Relaxed structures: Pmmn RuB2(110) on P-6m2 WC(10-11)

2 cells of RuB2(110) on 4 of WC(10-11), with [001] along [11-2-3]; the film is strained by +0.7% and −0.7% in the plane and +0.2% along its normal. The learned potential PET-MAD placed the film on the substrate, for up to three pairs of terminations. DFT then relaxed up to 6 Å on each side of the interface, with the rest of the substrate held and the rest of the film rigid, and the same atoms of each slab alone.

The interface (40 B, 28 C, 20 Ru and 28 W atoms), relaxed in r2SCAN+rVV10:
116
Lattice="-1.4525 3.7887 0 -10.1672 -3.7887 0 0 0 38.4" pbc="T T F"
C -10.17 -0.844 7.304
C -7.265 -0.844 7.304
C -4.36 -0.844 7.304
C -2.908 2.945 7.304
W -8.713 -2.392 7.59
W -7.26 1.397 7.59
W -4.355 1.397 7.59
W -1.45 1.397 7.59
C -10.168 -2.931 9.146
C -8.715 0.858 9.146
C -5.81 0.858 9.146
C -2.905 0.858 9.146
W -10.168 -0.765 9.439
W -7.263 -0.765 9.439
W -4.358 -0.765 9.439
W -2.906 3.023 9.439
C -8.716 -1.276 11.042
C -5.811 -1.276 11.042
C -4.359 2.513 11.042
C -1.454 2.513 11.042
W -10.167 -2.887 11.346
W -8.715 0.901 11.346
W -5.81 0.901 11.346
W -2.905 0.901 11.346
C -10.167 0.393 12.925
C -7.262 0.393 12.925
C -4.357 0.393 12.925
C -1.452 0.393 12.925
W -8.715 -1.223 13.238
W -5.81 -1.223 13.238
W -4.357 2.566 13.238
W -1.453 2.566 13.238
C -10.167 -1.733 14.804
C -7.257 -1.729 14.81
C -5.809 2.061 14.82
C -2.909 2.057 14.808
W -10.168 0.446 15.104
W -7.262 0.449 15.115
W -4.36 0.446 15.123
W -1.457 0.444 15.114
C -8.724 -0.056 16.651
C -5.81 -0.055 16.719
C -2.908 -0.067 16.717
C -1.468 3.717 16.658
W -10.172 -1.683 16.995
W -7.266 -1.669 17.005
W -5.808 2.116 17.018
W -2.912 2.105 17.002
C -5.813 -2.162 18.548
C -8.765 -2.181 18.612
C -4.345 1.587 18.559
C -1.483 1.591 18.587
W -11.547 -0.049 18.79
W -8.656 0.009 18.789
W -5.812 0 18.908
W -2.903 -0.022 18.9
B -9.201 -2.252 20.25
B -1.922 1.657 20.18
B -4.328 -0.537 20.557
B -7.342 -0.41 20.583
Ru -4.228 1.636 20.851
Ru -5.872 -1.99 20.955
Ru -0.795 -0.102 21.138
Ru -9.475 -0.241 21.202
B -5.815 0.139 21.421
B -10.934 -1.751 21.504
B -8.023 -1.82 21.524
B -2.873 0.036 21.452
B -5.797 -1.031 22.938
B -3.628 0.967 22.926
B -8.74 -0.95 23.035
B -0.717 0.896 23.011
Ru -5.767 1.087 23.413
Ru -7.305 -2.51 23.477
Ru -10.899 -0.807 23.506
Ru -2.26 -0.608 23.492
B -4.358 -0.472 23.926
B -7.268 -0.397 23.95
B -2.238 1.503 23.939
B -9.458 -2.371 23.969
B -10.165 -1.451 25.427
B -7.234 -1.545 25.424
B -2.15 0.35 25.424
B -5.082 0.443 25.427
Ru -8.744 -3.025 25.901
Ru -3.661 -1.13 25.901
Ru -7.208 0.559 25.904
Ru -2.125 2.454 25.904
B -5.787 -1.012 26.379
B -8.721 -0.92 26.381
B -0.704 0.882 26.379
B -3.638 0.975 26.381
B -8.642 -2.071 27.858
B -3.558 -0.177 27.858
B -6.495 -0.088 27.857
B -1.411 1.806 27.857
Ru -10.156 -3.545 28.299
Ru -5.073 -1.651 28.299
Ru -8.61 0.037 28.296
Ru -3.526 1.932 28.296
B -7.198 -1.535 28.814
B -10.138 -1.434 28.811
B -2.114 0.359 28.814
B -5.055 0.46 28.811
B -10.081 -2.628 30.439
B -4.997 -0.734 30.439
B -7.949 -0.599 30.439
B -2.865 1.296 30.439
Ru -6.531 -2.188 30.712
Ru -10.068 -0.497 30.707
Ru -1.447 -0.294 30.712
Ru -4.984 1.397 30.707
B -8.578 -2.074 31.109
B -3.495 -0.18 31.109
B -6.449 -0.031 31.102
B -1.365 1.863 31.102

The strained slab of Pmmn RuB2(110) alone (40 B and 20 Ru atoms), relaxed in r2SCAN+rVV10:
60
Lattice="-1.4525 3.7887 0 -10.1672 -3.7887 0 0 0 24" pbc="T T F"
B -9.466 -2.43 6.775
B -4.383 -0.536 6.775
B -7.335 -0.398 6.771
B -2.251 1.496 6.771
Ru -5.857 -1.98 7.197
Ru -9.4 -0.277 7.194
Ru -0.773 -0.085 7.197
Ru -4.317 1.618 7.194
B -7.974 -1.871 7.471
B -10.926 -1.739 7.471
B -2.89 0.024 7.472
B -5.842 0.155 7.471
B -5.794 -1.034 9.078
B -8.732 -0.939 9.078
B -0.711 0.86 9.078
B -3.648 0.955 9.078
Ru -7.321 -2.517 9.588
Ru -10.867 -0.816 9.583
Ru -2.237 -0.623 9.588
Ru -5.784 1.079 9.583
B -9.437 -2.375 10.039
B -4.353 -0.48 10.039
B -7.283 -0.406 10.037
B -2.2 1.488 10.037
B -7.223 -1.556 11.52
B -10.155 -1.462 11.524
B -2.139 0.338 11.52
B -5.071 0.432 11.524
Ru -8.734 -3.036 11.997
Ru -3.65 -1.141 11.997
Ru -7.198 0.548 12
Ru -2.114 2.443 12
B -5.777 -1.023 12.476
B -8.71 -0.931 12.478
B -0.693 0.871 12.476
B -3.627 0.964 12.478
B -8.631 -2.083 13.954
B -3.547 -0.188 13.954
B -6.484 -0.099 13.953
B -1.401 1.795 13.953
Ru -10.146 -3.556 14.395
Ru -5.062 -1.662 14.395
Ru -8.599 0.026 14.392
Ru -3.516 1.921 14.392
B -7.187 -1.546 14.911
B -10.128 -1.445 14.907
B -2.104 0.348 14.911
B -5.044 0.449 14.907
B -10.07 -2.639 16.535
B -4.987 -0.745 16.535
B -7.939 -0.61 16.536
B -2.855 1.284 16.536
Ru -6.52 -2.199 16.808
Ru -10.057 -0.508 16.803
Ru -1.437 -0.305 16.808
Ru -4.974 1.386 16.803
B -8.568 -2.085 17.206
B -3.484 -0.191 17.206
B -6.438 -0.043 17.198
B -1.355 1.852 17.198
